Relaxed surfaces of V2Ti3Sn3 (P63/mcm)

Miller indices refer to the conventional cell with roughly a = 8.0 Å, c = 5.3 Å. A slab's termination, or an adsorbate's site, needn't be the most stable one. Unless it was free, the lattice is the bulk crystal's, which may come from another functional.

A (0001) slab (12 Sn, 12 Ti and 8 V atoms, net moment 9.1 μB), relaxed in r2SCAN:
32
Lattice="7.964 0 0 -3.982 6.897 0 0 0 25.3186" pbc="T T F"
V 0 4.598 7.613
Sn 3.197 0.169 8.406
Sn 6.219 2.685 8.406
Sn 2.529 4.044 8.406
Ti 0.854 1.671 8.889
Ti -2.962 5.322 8.889
Ti 2.108 6.801 8.889
V 3.982 2.299 10.042
V 0 4.598 9.978
Ti 1.868 0.01 11.216
Ti 7.021 1.613 11.216
Ti 3.057 5.274 11.216
Sn 1.576 2.757 11.374
Sn -2.383 4.154 11.374
Sn 0.807 6.884 11.374
V 3.982 2.299 12.624
V 0 4.598 12.694
Sn 3.175 0.013 13.944
Sn 6.365 2.743 13.944
Sn 2.406 4.141 13.944
Ti 0.925 1.623 14.103
Ti -3.039 5.284 14.103
Ti 2.114 6.887 14.103
V 3.982 2.299 15.341
V 0 4.598 15.276
Ti 1.874 0.096 16.429
Ti 6.944 1.575 16.429
Ti 3.128 5.226 16.429
Sn 1.453 2.853 16.912
Sn -2.237 4.212 16.912
Sn 0.785 6.728 16.912
V 3.982 2.299 17.705

A (0001) slab (12 Sn, 12 Ti and 8 V atoms, net moment 2.3 μB), relaxed in r2SCAN with the first 16 atoms held:
32
Lattice="7.964 0 0 -3.982 6.897 0 0 0 23.9913" pbc="T T F"
Sn 3.155 0 10.005
Ti 6.104 0 10.005
Ti 0.93 1.611 10.005
Sn -1.577 2.732 10.005
Sn 2.405 4.165 10.005
Ti -3.052 5.287 10.005
V 3.982 2.299 11.332
V 0 4.598 11.332
Ti 1.86 0 12.659
Sn 4.809 0 12.659
Ti -0.93 1.611 12.659
Sn 1.577 2.732 12.659
Sn -2.405 4.165 12.659
Ti 3.052 5.287 12.659
V 3.982 2.299 13.987
V 0 4.598 13.987
Sn 4.751 0 7.205
Sn 1.607 2.783 7.205
Sn -2.375 4.114 7.205
Ti 1.654 0 7.59
Ti -0.827 1.433 7.59
Ti 3.155 5.464 7.59
V 3.982 2.299 8.603
V 0 4.598 8.603
Ti 6.121 0 15.076
Ti 0.922 1.596 15.076
Ti -3.06 5.301 15.076
Sn 3.158 0 15.516
Sn -1.579 2.735 15.516
Sn 2.403 4.162 15.516
V 3.982 2.299 16.543
V 0 4.598 16.543

A (10-10) slab (12 Sn, 12 Ti and 8 V atoms, net moment 2.7 μB), relaxed in r2SCAN:
32
Lattice="5.3093 0 0 0 7.964 0 0 0 27.0611" pbc="T T F"
Sn 1.315 2.3 7.136
Sn 4.023 5.523 7.296
V 2.704 7.954 7.805
V 5.252 7.952 7.821
Ti 3.959 2.887 8.239
Ti 1.364 4.644 8.73
Ti 1.345 2.15 9.99
Sn 3.982 0.865 10.1
Ti 3.996 5.825 10.118
Sn 1.341 7.136 10.057
Ti 3.957 3.268 11.455
Ti 1.314 5.042 11.793
V 0.018 0.027 12.362
V 2.61 0.037 12.368
Sn 1.312 2.481 12.71
Sn 3.972 5.645 12.883
Sn 3.972 1.663 14.144
Sn 1.312 6.463 14.317
V 0.018 4.009 14.666
V 2.61 4.019 14.66
Ti 1.314 1.06 15.235
Ti 3.957 7.25 15.573
Ti 3.996 1.843 16.91
Sn 3.982 4.847 16.927
Sn 1.341 3.154 16.971
Ti 1.345 6.132 17.037
Ti 1.364 0.662 18.298
Ti 3.959 6.869 18.788
V 2.704 3.972 19.223
V 5.252 3.97 19.206
Sn 4.023 1.541 19.732
Sn 1.315 6.282 19.892

A (10-12) slab (30 Sn, 30 Ti and 20 V atoms), relaxed in r2SCAN:
80
Lattice="7.964 0 0 0 14.7806 0 0 0 26.5726" pbc="T T F"
Sn 1.519 4.884 7.239
Sn 2.464 12.272 7.239
Sn 4.905 2.327 8.002
V 7.902 7.094 7.963
Sn 7.04 9.719 8.003
V 4.045 14.481 7.963
Ti 2.113 2.452 8.464
Ti 7.421 3.458 8.493
Ti 1.866 9.843 8.467
Ti 4.523 10.847 8.494
V 3.959 4.854 8.742
V 0.026 12.243 8.744
Ti 6.94 0.795 9.096
Sn 2.44 7.174 9.091
Ti 5.006 8.187 9.097
Sn 1.543 14.564 9.091
Sn 6.363 5.797 9.744
Sn 5.585 13.185 9.744
V 3.974 0.686 10.323
Ti 0.983 4.851 10.313
V 0.009 8.078 10.323
Ti 3.001 12.241 10.314
Sn 3.194 3.31 10.87
Ti 6.095 3.283 10.859
Sn 0.79 10.701 10.873
Ti 5.852 10.673 10.862
V 3.966 5.961 11.172
V 0.016 13.351 11.173
Ti 0.858 1.873 11.256
Ti 3.126 9.263 11.256
Sn 6.355 0.742 11.83
Sn 5.592 8.132 11.831
Sn 1.596 6.881 12.291
Sn 2.386 14.271 12.292
Ti 7.058 5.764 12.709
Ti 4.889 13.155 12.708
V 3.985 1.661 12.888
V 7.961 9.051 12.889
Ti 1.801 4.291 13.284
Sn 4.794 4.291 13.285
Ti 2.181 11.682 13.288
Sn 7.152 11.681 13.287
V 3.985 6.921 13.683
V 7.961 14.312 13.684
Ti 7.057 2.817 13.864
Ti 4.888 10.208 13.863
Sn 1.596 1.702 14.281
Sn 2.386 9.091 14.282
Sn 5.591 0.449 14.742
Sn 6.354 7.841 14.742
Ti 0.856 6.709 15.316
Ti 3.124 14.099 15.316
V 3.966 2.622 15.4
V 0.016 10.012 15.401
Sn 3.192 5.271 15.699
Ti 6.094 5.299 15.711
Sn 0.788 12.662 15.703
Ti 5.852 12.689 15.713
V 3.973 7.895 16.25
V 0.008 0.506 16.25
Ti 0.981 3.732 16.258
Ti 2.999 11.121 16.26
Sn 6.361 2.787 16.829
Sn 5.583 10.176 16.829
Ti 5.006 0.396 17.477
Sn 2.439 1.408 17.482
Ti 6.94 7.786 17.476
Sn 1.542 8.798 17.482
V 3.956 3.73 17.828
V 0.023 11.119 17.831
Ti 7.423 5.126 18.079
Ti 2.116 6.13 18.105
Ti 4.525 12.514 18.08
Ti 1.869 13.521 18.108
V 7.901 1.491 18.609
Sn 4.906 6.253 18.57
V 4.044 8.879 18.61
Sn 7.041 13.645 18.57
Sn 1.519 3.7 19.333
Sn 2.463 11.089 19.334

A (10-11) slab (18 Sn, 18 Ti and 12 V atoms, net moment 9.4 μB), relaxed in r2SCAN:
48
Lattice="7.964 0 0 3.982 8.7039 0 0 0 27.1826" pbc="T T F"
Sn 1.68 1.739 7.873
Sn 3.14 5.607 8.03
V 4.17 8.219 8.111
Ti 8.47 6.743 8.213
Ti 5.906 5.787 8.531
Sn 5.59 0.703 8.568
V 3.939 3.01 8.739
Ti 9.083 4.319 9.421
Sn 6.485 3.445 9.801
Ti 7.129 8.522 9.753
V 7.992 1.148 10.075
Ti 9.855 7.275 10.459
Sn 4.8 7.273 10.568
V 4.012 4.615 10.685
Sn 2.433 2.314 10.942
Ti 7.146 6.007 11.31
Ti 5.019 1.532 11.459
V 7.95 2.837 12.138
Sn 9.612 5.088 12.12
Ti 2.159 0.186 12.619
Sn 7.152 0.197 12.565
Sn 5.574 4.025 12.913
V 3.979 6.267 12.953
Ti 8.819 7.666 13.393
Ti 3.128 3.062 13.79
V 7.968 4.461 14.23
Sn 6.372 6.703 14.27
Ti 5.805 1.838 14.563
Sn 8.776 1.827 14.618
V 3.996 7.891 15.045
Sn 10.298 5.64 15.062
Ti 2.945 0.492 15.724
Ti 4.8 4.721 15.873
Sn 9.513 8.413 16.241
V 7.934 6.112 16.498
Sn 7.146 3.455 16.615
Ti 2.091 3.453 16.723
V 7.936 0.876 17.107
Ti 4.817 2.206 17.43
Sn 5.461 7.283 17.382
Ti 10.828 6.409 17.761
V 8.007 7.718 18.443
Sn 2.374 1.321 18.615
Ti 6.04 4.941 18.652
Ti 3.476 3.985 18.97
V 7.776 2.509 19.072
Sn 8.806 5.12 19.152
Sn 6.284 0.284 19.31
